Relaxed structures: Immm K2PtS2(011) on I41/a BaMoO4(001)

3 cells of K2PtS2(011) on 2 of BaMoO4(001), with [3-11] along [110]; the film is strained by +3.2% and −4.3% in the plane and +0.8% along its normal. The learned potential PET-MAD placed the film on the substrate, for up to three pairs of terminations. DFT then relaxed up to 6 Å on each side of the interface, with the rest of the substrate held and the rest of the film rigid, and the same atoms of each slab alone.

The interface (12 Ba, 24 K, 12 Mo, 48 O, 12 Pt and 24 S atoms), relaxed in r2SCAN+rVV10:
132
Lattice="5.5882 5.5882 0 -5.5882 5.5882 0 0 0 53.76" pbc="T T F"
O -1.234 2.029 6.811
O 1.219 3.564 6.81
O -1.234 7.617 6.811
O 1.219 9.152 6.81
Ba -2.795 5.587 7.747
Ba 2.793 5.587 7.747
Mo -0.004 2.792 7.802
Mo -0.004 8.38 7.802
O 0.779 1.481 8.74
O -0.783 4.098 8.749
O 0.779 7.07 8.74
O -0.783 9.687 8.749
O -3.495 4.094 9.912
O 2.093 4.094 9.912
O -2.094 7.081 9.912
O 3.495 7.08 9.912
Ba -0.001 0.001 10.892
Mo -2.794 2.794 10.895
Mo 2.795 2.794 10.895
Ba -0.001 5.589 10.892
O 1.496 2.102 11.885
O -1.496 3.486 11.885
O 1.496 7.69 11.885
O -1.495 9.074 11.885
O -4.093 4.896 13.056
O 1.496 4.896 13.056
O -1.496 6.28 13.056
O 4.093 6.28 13.056
Ba 0 2.794 14.049
Mo -2.794 5.588 14.049
Mo 2.794 5.588 14.049
Ba 0 8.382 14.049
O -2.102 4.29 15.041
O 3.486 4.29 15.041
O -3.486 6.887 15.041
O 2.102 6.887 15.041
O -0.692 1.299 16.213
O 0.692 4.29 16.213
O -0.692 6.887 16.213
O 0.692 9.878 16.213
Mo 0 0 17.205
Ba -2.794 2.794 17.205
Ba 2.794 2.794 17.205
Mo 0 5.588 17.205
O -1.299 4.896 18.198
O 4.29 4.896 18.198
O -4.29 6.28 18.198
O 1.299 6.28 18.198
O -1.299 2.102 19.369
O 1.299 3.486 19.369
O -1.299 7.69 19.369
O 1.299 9.074 19.369
Ba -2.803 5.578 20.327
Ba 2.798 5.594 20.335
Mo -0.001 2.796 20.366
Mo -0.002 8.385 20.366
O 0.702 1.52 21.379
O -0.694 4.089 21.361
O 0.713 7.105 21.363
O -0.708 9.667 21.37
O -3.596 4.14 22.438
O -2.045 7.013 22.402
O 2.132 4.167 22.496
O 3.522 7.067 22.46
Mo -2.797 8.326 23.34
Mo -2.775 2.852 23.354
Ba 0.064 5.64 23.588
Ba 5.523 5.578 23.635
O 1.474 2.091 24.305
O -1.476 3.575 24.288
O 1.63 7.787 24.482
O -1.544 8.866 24.454
K 0.14 8.467 26.611
K 2.105 2.913 26.727
K -1.747 2.935 26.766
S 0.186 5.357 26.942
S -3.607 5.354 26.98
S 3.93 5.428 26.959
Pt -1.699 6.148 28.216
Pt 2.036 6.178 28.228
Pt 0.168 0.605 28.271
S -3.525 6.984 29.513
S 0.158 6.977 29.476
S 3.874 6.997 29.529
K -3.578 3.927 30.023
K 0.174 3.92 30.018
K 3.906 3.937 30.021
K 0.169 1.189 32.159
K -1.693 6.777 32.159
K 2.032 6.777 32.159
S -1.696 3.691 32.699
S 2.029 3.691 32.699
S 0.167 9.279 32.699
Pt -3.562 4.577 33.915
Pt 0.164 4.577 33.915
Pt 3.889 4.577 33.915
S -5.424 5.457 35.13
S -1.698 5.457 35.13
S 2.027 5.457 35.13
K -1.704 2.373 35.671
K 2.022 2.373 35.671
K 0.159 7.961 35.671
K -3.556 5.269 37.826
K 0.169 5.269 37.826
K 3.895 5.269 37.826
S 0.167 2.183 38.366
S -1.696 7.771 38.366
S 2.029 7.771 38.366
Pt -1.699 3.068 39.582
Pt 2.027 3.068 39.582
Pt 0.164 8.656 39.582
S -3.561 3.949 40.798
S 0.164 3.949 40.798
S 3.89 3.949 40.798
K 0.159 0.864 41.338
K -1.704 6.453 41.338
K 2.022 6.452 41.338
K -1.705 3.698 43.445
K 2.02 3.698 43.445
K 0.157 9.286 43.445
S -3.568 6.195 43.996
S 0.157 6.195 43.996
S 3.882 6.195 43.996
Pt 0.155 1.482 45.214
Pt -1.708 7.071 45.214
Pt 2.018 7.071 45.214
S -1.705 2.313 46.455
S 2.02 2.313 46.455
S 0.158 7.901 46.455
K -3.574 4.761 46.879
K 0.151 4.762 46.879
K 3.877 4.761 46.879

The strained slab of Immm K2PtS2(011) alone (24 K, 12 Pt and 24 S atoms), relaxed in r2SCAN+rVV10:
60
Lattice="5.5882 5.5882 0 -5.5882 5.5882 0 0 0 33.6" pbc="T T F"
K -1.702 2.853 6.695
K 2.023 2.853 6.694
K 0.161 8.442 6.696
S -3.564 5.306 7.066
S 0.161 5.306 7.067
S 3.886 5.305 7.066
Pt 0.161 0.551 8.316
Pt -1.702 6.14 8.316
Pt 2.024 6.14 8.316
S -3.564 7.007 9.546
S 0.161 7.008 9.546
S 3.887 7.007 9.546
K -3.563 3.928 10.094
K 0.163 3.928 10.092
K 3.886 3.927 10.093
K 0.164 1.171 12.211
K -1.699 6.759 12.211
K 2.027 6.759 12.211
S -1.701 3.672 12.751
S 2.024 3.672 12.751
S 0.161 9.26 12.751
Pt -3.567 4.558 13.966
Pt 0.159 4.558 13.966
Pt 3.884 4.558 13.966
S -5.429 5.438 15.182
S -1.704 5.438 15.182
S 2.022 5.438 15.182
K -1.709 2.354 15.722
K 2.017 2.354 15.722
K 0.154 7.942 15.722
K -3.561 5.25 17.878
K 0.164 5.25 17.878
K 3.89 5.25 17.878
S 0.161 2.164 18.418
S -1.701 7.752 18.418
S 2.024 7.752 18.418
Pt -1.704 3.05 19.634
Pt 2.021 3.05 19.634
Pt 0.159 8.638 19.634
S -3.566 3.93 20.849
S 0.159 3.93 20.849
S 3.885 3.93 20.849
K 0.154 0.846 21.39
K -1.709 6.434 21.39
K 2.017 6.434 21.39
K -1.71 3.679 23.497
K 2.015 3.679 23.497
K 0.152 9.268 23.497
S -3.574 6.176 24.048
S 0.152 6.176 24.048
S 3.877 6.176 24.048
Pt 0.15 1.464 25.266
Pt -1.713 7.052 25.266
Pt 2.012 7.052 25.266
S -1.71 2.294 26.507
S 2.015 2.294 26.507
S 0.152 7.882 26.507
K -3.58 4.743 26.93
K 0.146 4.743 26.93
K 3.871 4.743 26.93
